Relaxed structures from a DFT study of Ni on Mo's site in free-standing monolayer 2H-MoSe2

They can include metastable forms and reference structures, such as a clean host or a free molecule. Learned potentials proposed many of the starting structures, and made any amorphous part.

A slab (Mo35NiSe72, charge +1, net moment 1 μB), relaxed in r2SCAN+rVV10:
108
Lattice="19.822 0 0 -9.911 17.1663 0 0 0 19" pbc="T T F"
Se 3.345 1.934 7.675
Se 6.64 1.916 7.728
Se 0.025 2.049 7.653
Se -1.663 4.808 7.727
Se 4.983 4.797 7.726
Se 1.679 4.855 7.69
Se -0.002 7.659 7.741
Se 3.319 7.662 7.744
Se -6.611 13.334 7.726
Se -3.303 13.348 7.746
Se -8.225 16.198 7.691
Se -4.918 16.204 7.697
Se -1.635 16.215 7.746
Se 16.54 1.828 7.839
Se 9.936 1.909 7.762
Se 13.237 1.895 7.794
Se 14.87 4.735 7.784
Se 8.282 4.776 7.755
Se 11.577 4.762 7.776
Se -3.314 7.63 7.762
Se 6.622 7.644 7.763
Se 9.917 7.63 7.775
Se 13.213 7.619 7.771
Se -4.966 10.484 7.76
Se -1.657 10.497 7.754
Se 1.655 10.507 7.763
Se 4.959 10.504 7.78
Se 8.253 10.491 7.794
Se 11.546 10.486 7.781
Se 9.849 13.348 7.816
Se 0.006 13.355 7.763
Se 3.315 13.359 7.801
Se 6.61 13.368 7.847
Se 1.668 16.211 7.783
Se 5 16.202 7.862
Se 8.422 16.281 8.086
Ni 0.419 0.333 9.149
Mo 3.336 0.002 9.324
Mo 1.681 2.938 9.315
Mo 6.606 0.006 9.386
Mo 9.909 0.004 9.421
Mo -1.646 2.915 9.386
Mo 4.972 2.875 9.364
Mo 8.272 2.864 9.406
Mo 11.575 2.857 9.438
Mo -3.298 5.718 9.419
Mo 0.013 5.74 9.383
Mo 3.321 5.741 9.385
Mo 6.62 5.726 9.407
Mo 9.922 5.72 9.427
Mo 13.226 5.716 9.435
Mo -1.656 8.589 9.41
Mo 1.654 8.59 9.407
Mo 4.96 8.585 9.423
Mo 8.265 8.578 9.438
Mo 11.569 8.576 9.434
Mo 14.862 8.58 9.424
Mo -6.612 11.449 9.418
Mo -3.312 11.445 9.411
Mo -0.009 11.446 9.418
Mo 3.296 11.44 9.441
Mo 11.56 14.249 9.393
Mo -4.968 14.318 9.386
Mo -1.658 14.31 9.408
Mo 1.642 14.302 9.441
Mo 13.205 0 9.463
Mo 14.883 2.841 9.465
Mo 6.596 11.423 9.464
Mo 9.904 11.433 9.46
Mo 4.937 14.289 9.502
Mo 8.225 14.25 9.578
Mo 6.59 17.108 9.614
Se 0.033 1.863 10.891
Se -8.407 16.291 10.859
Se 3.298 1.913 10.987
Se 6.6 1.914 11.043
Se 1.668 4.78 11.034
Se 4.96 4.764 11.045
Se -4.982 16.23 11.033
Se 9.905 1.909 11.081
Se 13.213 1.911 11.116
Se 16.569 1.933 11.141
Se -1.619 4.792 11.062
Se 8.261 4.764 11.073
Se 11.569 4.767 11.092
Se 14.881 4.771 11.097
Se -3.299 7.631 11.076
Se 0.003 7.633 11.058
Se 3.303 7.625 11.065
Se 6.607 7.617 11.082
Se 9.919 7.62 11.092
Se 13.222 7.625 11.092
Se -4.958 10.496 11.076
Se -1.663 10.493 11.072
Se 1.634 10.481 11.081
Se 4.935 10.465 11.104
Se 8.258 10.466 11.115
Se 11.579 10.48 11.094
Se -0.026 13.35 11.081
Se 3.26 13.327 11.122
Se 9.946 13.331 11.141
Se -6.6 13.373 11.068
Se -3.321 13.364 11.055
Se -1.672 16.22 11.062
Se 1.621 16.21 11.1
Se 6.549 13.277 11.179
Se 4.861 16.184 11.179
Se 8.048 16.072 11.347

A slab (Mo35NiSe72, charge +1, net moment 3 μB), relaxed in r2SCAN+rVV10:
108
Lattice="19.822 0 0 -9.911 17.1663 0 0 0 19" pbc="T T F"
Se -0.007 1.945 7.832
Se 3.313 1.912 7.797
Se 6.617 1.908 7.818
Se 9.913 1.907 7.831
Se 13.207 1.902 7.844
Se 16.497 1.893 7.846
Se -1.661 4.799 7.8
Se 1.656 4.807 7.795
Se 4.961 4.776 7.818
Se 8.261 4.769 7.828
Se 11.559 4.766 7.834
Se 14.856 4.768 7.834
Se -3.309 7.634 7.827
Se 0.001 7.642 7.825
Se 3.31 7.64 7.827
Se 6.609 7.631 7.831
Se 9.907 7.627 7.834
Se 13.21 7.626 7.829
Se -4.954 10.483 7.827
Se -1.648 10.492 7.828
Se 1.658 10.497 7.833
Se 4.96 10.496 7.842
Se 8.252 10.486 7.844
Se 11.558 10.481 7.834
Se -6.585 13.328 7.8
Se -3.292 13.345 7.825
Se 9.889 13.339 7.846
Se 0.009 13.352 7.833
Se 6.607 13.364 7.85
Se -8.23 16.187 7.833
Se -4.919 16.196 7.794
Se -1.64 16.212 7.827
Se 1.66 16.213 7.842
Se 4.966 16.206 7.85
Se 3.313 13.357 7.854
Se 8.399 16.293 8.064
Ni 0.393 0.227 9.366
Mo 1.657 2.912 9.445
Mo -6.56 17.145 9.445
Mo 6.608 -0.001 9.477
Mo 9.911 0.003 9.492
Mo 16.451 0.012 9.549
Mo 4.958 2.862 9.466
Mo 8.258 2.859 9.485
Mo 11.556 2.86 9.496
Mo 14.853 2.866 9.501
Mo 18.114 2.923 9.474
Mo -3.305 5.727 9.485
Mo 0.001 5.724 9.474
Mo 3.304 5.723 9.477
Mo 6.606 5.721 9.485
Mo 9.908 5.72 9.491
Mo 13.21 5.724 9.491
Mo -1.655 8.585 9.484
Mo 1.655 8.586 9.486
Mo 4.959 8.581 9.492
Mo 8.256 8.577 9.496
Mo 11.563 8.577 9.491
Mo 14.863 8.58 9.487
Mo -6.603 11.44 9.485
Mo -3.303 11.44 9.484
Mo 0.002 11.445 9.49
Mo 3.305 11.441 9.5
Mo 6.605 11.445 9.509
Mo 9.909 11.429 9.501
Mo 8.237 14.24 9.549
Mo 11.589 14.225 9.474
Mo -4.953 14.304 9.474
Mo -1.647 14.305 9.486
Mo 1.65 14.307 9.5
Mo 4.965 14.31 9.522
Mo 3.304 17.163 9.509
Se -0.014 1.858 11.022
Se -8.308 16.224 11.022
Se 3.292 1.9 11.105
Se 6.6 1.908 11.135
Se 1.649 4.772 11.137
Se 4.953 4.761 11.135
Se 8.255 4.765 11.145
Se -3.306 7.633 11.144
Se 0 7.63 11.138
Se 3.303 7.624 11.143
Se -4.953 10.486 11.145
Se -1.653 10.489 11.145
Se -3.302 13.351 11.137
Se -4.953 16.207 11.138
Se -1.656 16.214 11.143
Se 9.902 1.909 11.151
Se 13.201 1.913 11.16
Se 16.508 1.935 11.169
Se -1.647 4.793 11.153
Se 11.558 4.77 11.151
Se 14.861 4.781 11.15
Se 6.605 7.62 11.151
Se 9.91 7.623 11.151
Se 13.213 7.628 11.15
Se 1.648 10.487 11.152
Se 4.951 10.48 11.159
Se 8.258 10.475 11.16
Se 11.571 10.479 11.15
Se -6.583 13.342 11.153
Se -0.004 13.35 11.152
Se 3.295 13.346 11.161
Se 6.583 13.329 11.205
Se 9.93 13.328 11.169
Se 1.641 16.213 11.159
Se 4.924 16.202 11.206
Se 8.219 16.189 11.182

A slab (Mo35NiSe72, charge +1, net moment 1 μB), relaxed in r2SCAN+rVV10:
108
Lattice="19.822 0 0 -9.911 17.1663 0 0 0 19" pbc="T T F"
Se 13.2 1.915 7.84
Se 16.512 1.942 7.833
Se 4.95 10.478 7.842
Se 8.259 10.474 7.841
Se 3.291 13.344 7.837
Se 6.579 13.323 7.789
Se 9.937 13.327 7.83
Se 1.638 16.213 7.842
Se 4.914 16.202 7.787
Se 8.188 16.169 7.785
Se 3.293 1.901 7.907
Se 6.601 1.908 7.871
Se 9.902 1.91 7.852
Se -1.644 4.793 7.856
Se 1.65 4.773 7.871
Se 4.953 4.761 7.871
Se 8.256 4.766 7.86
Se 11.558 4.772 7.853
Se 14.861 4.781 7.856
Se -3.305 7.632 7.862
Se 0 7.629 7.869
Se 3.303 7.624 7.861
Se 6.606 7.62 7.852
Se 9.912 7.624 7.853
Se 13.214 7.629 7.855
Se -4.954 10.487 7.862
Se -1.654 10.489 7.86
Se 1.647 10.485 7.851
Se 11.572 10.479 7.855
Se -6.583 13.346 7.856
Se -0.007 13.349 7.851
Se -3.303 13.351 7.869
Se -4.951 16.209 7.87
Se -1.657 16.214 7.861
Se -0.014 1.852 7.998
Se -8.313 16.231 7.998
Mo 16.447 0.01 9.441
Mo 8.238 14.241 9.44
Mo 6.611 -0.001 9.529
Mo 9.911 0.003 9.511
Mo 4.961 2.864 9.541
Mo 8.259 2.861 9.52
Mo 11.556 2.861 9.507
Mo 14.852 2.864 9.502
Mo 18.112 2.924 9.535
Mo -3.304 5.726 9.522
Mo 0.002 5.725 9.534
Mo 3.305 5.725 9.529
Mo 6.607 5.723 9.52
Mo 9.909 5.721 9.514
Mo 13.21 5.725 9.514
Mo -1.655 8.585 9.522
Mo 1.655 8.587 9.519
Mo 4.959 8.582 9.511
Mo 8.256 8.578 9.507
Mo 11.563 8.578 9.514
Mo 14.862 8.58 9.519
Mo -6.604 11.441 9.522
Mo -3.303 11.44 9.522
Mo 0.001 11.444 9.514
Mo 3.305 11.441 9.5
Mo 6.605 11.444 9.49
Mo 9.908 11.43 9.502
Mo 11.585 14.225 9.534
Mo -4.951 14.306 9.534
Mo -1.647 14.305 9.519
Mo 1.65 14.307 9.5
Mo 4.962 14.31 9.474
Mo 3.301 17.164 9.489
Mo 1.66 2.917 9.567
Mo -6.554 17.143 9.567
Ni 0.424 0.246 9.669
Se 8.423 16.311 10.89
Se 3.314 13.357 11.145
Se 6.608 13.367 11.143
Se 4.966 16.205 11.145
Se 3.319 1.916 11.212
Se 6.62 1.909 11.188
Se 9.915 1.907 11.173
Se 13.206 1.9 11.158
Se 16.497 1.889 11.156
Se -0.001 1.962 11.191
Se -1.66 4.799 11.208
Se 1.66 4.813 11.215
Se 4.964 4.778 11.188
Se 8.262 4.77 11.176
Se 11.559 4.766 11.17
Se 14.856 4.765 11.171
Se -3.309 7.634 11.179
Se 0.002 7.644 11.181
Se 3.311 7.643 11.178
Se 6.609 7.633 11.173
Se 9.907 7.628 11.17
Se 13.209 7.626 11.177
Se -4.954 10.483 11.179
Se -1.647 10.493 11.178
Se 1.659 10.498 11.17
Se 4.961 10.499 11.159
Se 8.25 10.487 11.158
Se 11.556 10.483 11.171
Se -6.586 13.329 11.206
Se -3.29 13.345 11.181
Se 9.884 13.343 11.156
Se 0.01 13.353 11.17
Se -8.214 16.186 11.189
Se -4.912 16.197 11.215
Se -1.636 16.212 11.178
Se 1.661 16.213 11.159

A slab (Mo35NiSe72, charge +1, net moment 1 μB), relaxed in HSE06:
108
Lattice="19.6876 0 0 -9.8438 17.05 0 0 0 19" pbc="T T F"
Se 3.321 1.919 7.686
Se 6.594 1.901 7.737
Se 0.024 2.043 7.668
Se -1.651 4.785 7.733
Se 1.668 4.827 7.7
Se 4.948 4.763 7.735
Se -0.001 7.611 7.749
Se -6.563 13.241 7.734
Se -8.177 16.087 7.708
Se -4.885 16.092 7.707
Se 16.434 1.817 7.847
Se 9.869 1.895 7.769
Se 13.149 1.882 7.799
Se 8.225 4.742 7.762
Se 11.5 4.728 7.782
Se 14.771 4.704 7.79
Se -3.291 7.582 7.769
Se 3.296 7.611 7.751
Se 6.577 7.589 7.77
Se 9.851 7.575 7.781
Se 13.126 7.566 7.778
Se -4.93 10.413 7.768
Se -1.645 10.427 7.761
Se 1.644 10.436 7.77
Se 4.925 10.43 7.785
Se 8.197 10.416 7.799
Se 11.471 10.412 7.788
Se -3.28 13.258 7.755
Se 0.006 13.265 7.769
Se 3.291 13.267 7.805
Se 6.562 13.27 7.845
Se 9.785 13.251 7.821
Se -1.624 16.104 7.754
Se 1.656 16.1 7.788
Se 4.963 16.09 7.861
Se 8.352 16.158 8.072
Ni 0.42 0.336 9.166
Mo 3.314 -0.002 9.33
Mo 1.67 2.923 9.32
Mo 6.562 0.004 9.387
Mo 9.842 0.003 9.421
Mo 8.216 2.843 9.407
Mo 11.498 2.836 9.436
Mo -1.629 2.909 9.388
Mo 4.937 2.854 9.366
Mo -3.273 5.683 9.42
Mo 0.012 5.706 9.386
Mo 3.298 5.706 9.387
Mo 6.574 5.685 9.407
Mo 9.855 5.679 9.427
Mo 13.138 5.676 9.434
Mo -1.644 8.533 9.412
Mo 1.644 8.534 9.408
Mo 4.926 8.526 9.422
Mo 8.209 8.517 9.437
Mo 11.492 8.515 9.434
Mo 14.762 8.523 9.424
Mo -6.565 11.37 9.419
Mo -3.289 11.368 9.412
Mo -0.008 11.37 9.419
Mo 3.275 11.362 9.439
Mo -4.935 14.22 9.389
Mo -1.645 14.213 9.409
Mo 1.631 14.205 9.439
Mo 11.485 14.15 9.394
Mo 14.783 2.822 9.463
Mo 6.55 11.344 9.461
Mo 9.838 11.35 9.457
Mo 4.903 14.191 9.496
Mo 3.274 17.048 9.46
Mo 8.167 14.143 9.567
Mo 6.544 16.984 9.603
Se 0.034 1.869 10.896
Se -8.348 16.18 10.865
Se 3.275 1.9 10.983
Se 6.555 1.9 11.037
Se 4.926 4.731 11.039
Se 1.659 4.754 11.03
Se -3.297 13.274 11.05
Se -4.946 16.119 11.029
Se 9.839 1.895 11.073
Se 13.126 1.895 11.107
Se 16.46 1.917 11.127
Se 8.205 4.73 11.065
Se 11.491 4.733 11.083
Se 14.782 4.737 11.088
Se -1.609 4.769 11.061
Se -3.277 7.582 11.07
Se 0.004 7.586 11.054
Se 3.282 7.577 11.06
Se 6.562 7.564 11.074
Se 9.852 7.566 11.085
Se 13.134 7.572 11.085
Se -4.923 10.424 11.07
Se -1.65 10.424 11.067
Se 1.625 10.413 11.074
Se 4.903 10.394 11.095
Se 8.201 10.392 11.106
Se 11.502 10.407 11.087
Se 3.24 13.237 11.111
Se 9.877 13.235 11.128
Se -6.554 13.279 11.065
Se -0.023 13.26 11.074
Se -1.659 16.109 11.057
Se 1.612 16.1 11.09
Se 6.505 13.187 11.167
Se 4.831 16.071 11.168
Se 7.992 15.958 11.332

A slab (Mo35NiSe72, charge +1, net moment 1 μB), relaxed in HSE06:
108
Lattice="19.6876 0 0 -9.8438 17.05 0 0 0 19" pbc="T T F"
Se 13.108 1.902 7.847
Se 16.398 1.935 7.842
Se 4.916 10.407 7.848
Se 8.202 10.401 7.849
Se 6.533 13.231 7.795
Se 9.872 13.232 7.84
Se 3.269 13.254 7.845
Se 1.625 16.103 7.848
Se 4.877 16.092 7.793
Se 8.136 16.061 7.802
Se 3.268 1.887 7.915
Se 6.554 1.895 7.877
Se 9.833 1.897 7.859
Se 1.64 4.747 7.876
Se 4.918 4.729 7.878
Se 8.198 4.734 7.866
Se 11.479 4.74 7.86
Se -1.634 4.766 7.862
Se 14.76 4.751 7.862
Se -3.283 7.583 7.868
Se 0 7.581 7.875
Se 3.281 7.576 7.867
Se 6.56 7.568 7.859
Se 9.844 7.572 7.86
Se 13.124 7.577 7.862
Se -4.919 10.415 7.868
Se -1.642 10.419 7.866
Se 1.636 10.416 7.858
Se 11.495 10.406 7.863
Se -6.536 13.252 7.862
Se -3.279 13.26 7.875
Se -0.006 13.259 7.857
Se -4.913 16.097 7.875
Se -1.644 16.103 7.867
Se -0.013 1.852 7.998
Se -8.249 16.116 7.999
Mo 16.327 0.009 9.441
Mo 8.178 14.137 9.443
Mo 9.844 0.003 9.51
Mo 4.926 2.844 9.54
Mo 8.202 2.841 9.519
Mo 11.477 2.842 9.507
Mo 14.748 2.847 9.502
Mo 17.99 2.912 9.536
Mo -3.282 5.691 9.522
Mo 0.002 5.69 9.533
Mo 3.282 5.691 9.529
Mo 6.561 5.683 9.519
Mo 9.841 5.682 9.514
Mo 13.12 5.687 9.514
Mo -1.643 8.529 9.521
Mo 1.644 8.531 9.518
Mo 4.925 8.525 9.51
Mo 8.199 8.518 9.507
Mo 11.485 8.519 9.514
Mo 14.762 8.523 9.519
Mo 9.841 11.349 9.503
Mo -6.556 11.361 9.522
Mo -3.279 11.362 9.521
Mo 0.002 11.368 9.513
Mo 3.282 11.364 9.5
Mo 6.558 11.365 9.49
Mo 11.511 14.126 9.535
Mo -4.915 14.207 9.533
Mo -1.634 14.208 9.518
Mo 1.638 14.211 9.5
Mo 4.929 14.214 9.475
Mo -3.275 17.047 9.528
Mo 3.277 17.047 9.49
Mo 1.645 2.905 9.565
Mo -6.507 17.02 9.565
Ni 0.451 0.262 9.664
Se 8.368 16.2 10.875
Se 16.383 1.881 11.147
Se 9.819 13.247 11.15
Se 3.292 13.267 11.138
Se 6.56 13.273 11.14
Se 4.928 16.095 11.142
Se 3.294 1.902 11.201
Se 6.574 1.895 11.18
Se 9.846 1.894 11.165
Se 13.114 1.887 11.151
Se -0.003 1.957 11.183
Se 4.929 4.746 11.18
Se 8.205 4.737 11.169
Se 11.48 4.733 11.163
Se 14.754 4.735 11.163
Se -1.65 4.774 11.201
Se 1.65 4.786 11.207
Se -3.287 7.585 11.172
Se 0.002 7.595 11.174
Se 3.289 7.594 11.171
Se 6.564 7.58 11.166
Se 9.839 7.575 11.163
Se 13.12 7.575 11.169
Se -4.919 10.411 11.172
Se -1.635 10.423 11.171
Se 1.647 10.429 11.163
Se 4.926 10.427 11.153
Se 8.192 10.414 11.151
Se 11.479 10.41 11.164
Se -6.537 13.234 11.199
Se -3.266 13.254 11.173
Se 0.011 13.262 11.163
Se -8.155 16.072 11.181
Se -4.874 16.086 11.207
Se -1.624 16.101 11.171
Se 1.648 16.103 11.152

A slab (Mo35NiSe72, charge +1, net moment 3 μB), relaxed in HSE06:
108
Lattice="19.6876 0 0 -9.8438 17.05 0 0 0 19" pbc="T T F"
Se -0.007 1.947 7.829
Se 3.291 1.901 7.803
Se 6.573 1.896 7.821
Se 9.845 1.895 7.835
Se 13.115 1.89 7.85
Se 4.927 4.746 7.821
Se 8.204 4.738 7.832
Se 11.48 4.735 7.838
Se 14.754 4.739 7.838
Se -1.652 4.775 7.803
Se 1.648 4.784 7.796
Se -3.287 7.586 7.83
Se 0.001 7.595 7.829
Se 3.288 7.593 7.831
Se 6.563 7.581 7.835
Se 9.839 7.576 7.838
Se 13.12 7.576 7.833
Se -4.918 10.412 7.83
Se -1.635 10.424 7.831
Se 1.647 10.429 7.837
Se 4.925 10.426 7.847
Se 11.48 10.41 7.838
Se -6.536 13.234 7.803
Se -3.267 13.255 7.828
Se 0.01 13.263 7.837
Se -8.162 16.072 7.829
Se -4.878 16.087 7.796
Se -1.625 16.102 7.83
Se 1.647 16.104 7.847
Se 16.381 1.882 7.853
Se 8.193 10.415 7.85
Se 9.82 13.247 7.853
Se 3.292 13.268 7.862
Se 6.558 13.271 7.855
Se 4.927 16.096 7.855
Se 8.346 16.187 8.095
Ni 0.444 0.258 9.358
Mo 1.642 2.904 9.441
Mo -6.509 17.022 9.441
Mo 6.568 -0.001 9.473
Mo 9.844 0.005 9.49
Mo 4.925 2.845 9.463
Mo 8.201 2.841 9.481
Mo 11.476 2.843 9.493
Mo 14.749 2.851 9.499
Mo 17.991 2.911 9.469
Mo -3.284 5.694 9.481
Mo 0.002 5.691 9.47
Mo 3.282 5.69 9.473
Mo 6.56 5.684 9.482
Mo 9.841 5.683 9.487
Mo 13.12 5.688 9.488
Mo -1.644 8.53 9.481
Mo 1.643 8.532 9.483
Mo 4.925 8.525 9.49
Mo 8.199 8.519 9.494
Mo 11.484 8.52 9.488
Mo 14.762 8.524 9.484
Mo 9.842 11.349 9.499
Mo -6.556 11.361 9.481
Mo -3.279 11.363 9.481
Mo 0.002 11.369 9.488
Mo 3.282 11.364 9.499
Mo 6.557 11.367 9.509
Mo 11.516 14.127 9.469
Mo -4.916 14.208 9.47
Mo -1.634 14.209 9.483
Mo 1.638 14.212 9.499
Mo 4.932 14.215 9.523
Mo 3.278 17.046 9.509
Mo 16.325 0.013 9.551
Mo 8.173 14.134 9.552
Se -0.012 1.857 11.013
Se -8.242 16.112 11.013
Se 3.269 1.889 11.091
Se 6.555 1.896 11.124
Se 9.833 1.898 11.142
Se 1.64 4.749 11.127
Se 4.918 4.73 11.124
Se 8.198 4.734 11.135
Se 11.478 4.74 11.141
Se -1.637 4.767 11.142
Se 14.759 4.753 11.14
Se -3.283 7.585 11.135
Se 0 7.582 11.127
Se 3.28 7.576 11.134
Se 6.559 7.569 11.142
Se 9.843 7.572 11.141
Se 13.124 7.578 11.14
Se -4.918 10.416 11.135
Se -1.641 10.42 11.136
Se 1.636 10.417 11.143
Se 11.495 10.407 11.14
Se -6.535 13.251 11.142
Se -3.278 13.261 11.127
Se -0.005 13.26 11.143
Se -4.912 16.098 11.127
Se -1.643 16.104 11.133
Se 13.109 1.903 11.151
Se 16.394 1.93 11.158
Se 4.915 10.408 11.152
Se 8.201 10.403 11.151
Se 6.534 13.234 11.204
Se 9.867 13.235 11.158
Se 3.271 13.256 11.153
Se 1.627 16.105 11.151
Se 4.882 16.093 11.203
Se 8.151 16.074 11.175

A slab (Mo35NiSe72, charge +1, net moment 1 μB), relaxed in HSE06:
108
Lattice="19.6876 0 0 -9.8438 17.05 0 0 0 19" pbc="T T F"
Se 3.299 1.904 7.784
Se 6.578 1.895 7.81
Se 9.849 1.894 7.829
Se 13.117 1.885 7.848
Se -0.002 1.959 7.8
Se 4.931 4.749 7.81
Se 8.207 4.738 7.825
Se 11.482 4.733 7.833
Se 14.755 4.733 7.834
Se -1.651 4.773 7.792
Se 1.652 4.788 7.781
Se -3.287 7.584 7.823
Se 0.002 7.595 7.82
Se 3.289 7.595 7.822
Se 6.565 7.582 7.829
Se 9.84 7.576 7.833
Se 13.12 7.575 7.827
Se -4.919 10.411 7.823
Se -1.635 10.423 7.824
Se 1.648 10.429 7.832
Se 4.927 10.428 7.845
Se 8.191 10.416 7.848
Se 11.477 10.411 7.833
Se -6.536 13.233 7.792
Se -3.265 13.254 7.82
Se 0.012 13.262 7.832
Se -8.148 16.069 7.8
Se -4.871 16.086 7.782
Se -1.621 16.101 7.822
Se 1.651 16.102 7.845
Se 16.382 1.873 7.854
Se 3.294 13.268 7.862
Se 6.561 13.276 7.861
Se 9.813 13.251 7.854
Se 4.934 16.094 7.862
Se 8.376 16.202 8.138
Ni 0.457 0.264 9.309
Mo 4.928 2.845 9.448
Mo 1.648 2.903 9.42
Mo -6.505 17.026 9.42
Mo 9.845 0.003 9.485
Mo 8.204 2.841 9.473
Mo 11.478 2.841 9.49
Mo 14.749 2.847 9.497
Mo 17.993 2.91 9.456
Mo -3.281 5.69 9.473
Mo 0.003 5.688 9.458
Mo 3.283 5.691 9.462
Mo 6.562 5.684 9.473
Mo 9.842 5.682 9.482
Mo 13.121 5.687 9.482
Mo -1.643 8.529 9.473
Mo 1.644 8.53 9.476
Mo 4.925 8.524 9.485
Mo 8.2 8.519 9.49
Mo 11.485 8.519 9.482
Mo 14.762 8.523 9.477
Mo 9.84 11.349 9.497
Mo -6.556 11.363 9.474
Mo -3.279 11.362 9.473
Mo 0.001 11.367 9.482
Mo 3.281 11.363 9.497
Mo 6.557 11.365 9.51
Mo 11.517 14.127 9.456
Mo -4.916 14.209 9.458
Mo -1.634 14.208 9.476
Mo 1.637 14.21 9.497
Mo 4.93 14.213 9.528
Mo -3.274 17.047 9.462
Mo 3.277 17.045 9.51
Mo 16.324 0.006 9.57
Mo 8.167 14.133 9.569
Se -0.01 1.839 10.986
Se -8.257 16.121 10.986
Se 3.27 1.888 11.071
Se 6.554 1.895 11.113
Se 9.833 1.897 11.136
Se 1.641 4.742 11.113
Se 4.918 4.728 11.113
Se 8.198 4.733 11.127
Se 11.48 4.74 11.136
Se -1.631 4.763 11.131
Se 14.761 4.752 11.134
Se -3.282 7.582 11.127
Se 0.001 7.578 11.117
Se 3.28 7.573 11.126
Se 6.56 7.566 11.136
Se 9.845 7.571 11.136
Se 13.125 7.578 11.134
Se -4.918 10.416 11.127
Se -1.642 10.418 11.128
Se 1.634 10.414 11.138
Se 4.913 10.403 11.149
Se 11.496 10.407 11.134
Se -6.534 13.256 11.131
Se -3.28 13.261 11.117
Se -0.008 13.258 11.138
Se -4.917 16.1 11.113
Se -1.645 16.103 11.126
Se 1.622 16.103 11.149
Se 13.108 1.903 11.151
Se 16.401 1.938 11.157
Se 8.202 10.4 11.15
Se 6.525 13.221 11.214
Se 9.879 13.234 11.157
Se 3.266 13.252 11.154
Se 8.112 16.05 11.219
Se 4.869 16.09 11.214

A slab (Mo35NiSe72), relaxed in HSE06:
108
Lattice="19.6876 0 0 -9.8438 17.05 0 0 0 19" pbc="T T F"
Se 8.018 15.987 7.683
Se 6.516 13.198 7.837
Se 4.848 16.089 7.837
Se 9.834 1.895 7.924
Se 13.109 1.897 7.888
Se 16.423 1.931 7.861
Se 8.199 4.732 7.933
Se 11.484 4.739 7.913
Se 14.772 4.743 7.913
Se -1.618 4.752 7.94
Se -3.278 7.58 7.925
Se 0.001 7.579 7.943
Se 3.28 7.575 7.937
Se 6.558 7.566 7.923
Se 9.847 7.571 7.913
Se 13.129 7.577 7.913
Se -4.92 10.422 7.924
Se -1.646 10.418 7.927
Se 1.628 10.411 7.92
Se 4.904 10.399 7.9
Se 8.196 10.397 7.888
Se 11.496 10.414 7.913
Se 3.249 13.242 7.881
Se 9.881 13.241 7.856
Se -6.547 13.274 7.939
Se -3.285 13.264 7.943
Se -0.015 13.256 7.92
Se -1.648 16.104 7.938
Se 1.616 16.098 7.901
Se 3.262 1.886 8.032
Se 6.551 1.897 7.96
Se 4.919 4.725 7.96
Se 1.651 4.753 7.958
Se -4.913 16.105 7.957
Se 0.023 1.829 8.129
Se -8.281 16.163 8.138
Mo 8.191 14.185 9.418
Mo 6.55 17.032 9.413
Mo 13.108 0 9.534
Mo 14.762 2.822 9.536
Mo 6.552 11.346 9.533
Mo 9.826 11.362 9.535
Mo 4.905 14.196 9.498
Mo 9.848 -0.002 9.573
Mo 8.21 2.842 9.59
Mo 11.488 2.841 9.56
Mo 4.936 2.85 9.633
Mo 17.991 2.881 9.601
Mo -3.276 5.687 9.576
Mo 0.012 5.699 9.609
Mo 3.29 5.702 9.609
Mo 6.567 5.687 9.59
Mo 9.848 5.683 9.57
Mo 13.128 5.683 9.563
Mo -1.645 8.53 9.582
Mo 1.642 8.533 9.585
Mo 4.923 8.529 9.573
Mo 8.205 8.522 9.559
Mo 11.487 8.521 9.563
Mo 14.763 8.524 9.571
Mo -6.558 11.368 9.575
Mo -3.282 11.362 9.582
Mo -0.004 11.366 9.574
Mo 3.276 11.366 9.554
Mo 11.471 14.132 9.597
Mo -4.911 14.214 9.608
Mo -1.636 14.206 9.585
Mo 1.637 14.203 9.554
Mo -3.267 17.048 9.608
Mo 1.644 2.943 9.674
Mo -6.486 17.004 9.671
Ni 0.54 0.332 9.826
Se 8.394 16.203 10.877
Se 6.58 13.287 11.135
Se 4.961 16.101 11.133
Se 16.397 1.837 11.175
Se 9.863 1.893 11.224
Se 13.131 1.882 11.197
Se 8.218 4.743 11.233
Se 11.492 4.733 11.214
Se 14.763 4.712 11.203
Se -3.291 7.579 11.227
Se -0.004 7.605 11.242
Se 3.293 7.61 11.242
Se 6.572 7.592 11.224
Se 9.846 7.581 11.214
Se 13.122 7.573 11.217
Se -4.927 10.412 11.227
Se -1.64 10.422 11.232
Se 1.647 10.435 11.223
Se 4.925 10.436 11.208
Se 8.194 10.423 11.196
Se 11.464 10.422 11.203
Se -3.267 13.247 11.241
Se 0.014 13.261 11.223
Se 3.298 13.27 11.189
Se 9.787 13.264 11.179
Se -1.611 16.098 11.241
Se 1.659 16.097 11.207
Se 3.305 1.908 11.297
Se 6.591 1.897 11.26
Se 0.015 2.026 11.317
Se -1.656 4.762 11.254
Se 1.66 4.827 11.301
Se 4.94 4.76 11.26
Se -6.559 13.239 11.251
Se -8.108 16.057 11.307
Se -4.847 16.076 11.299
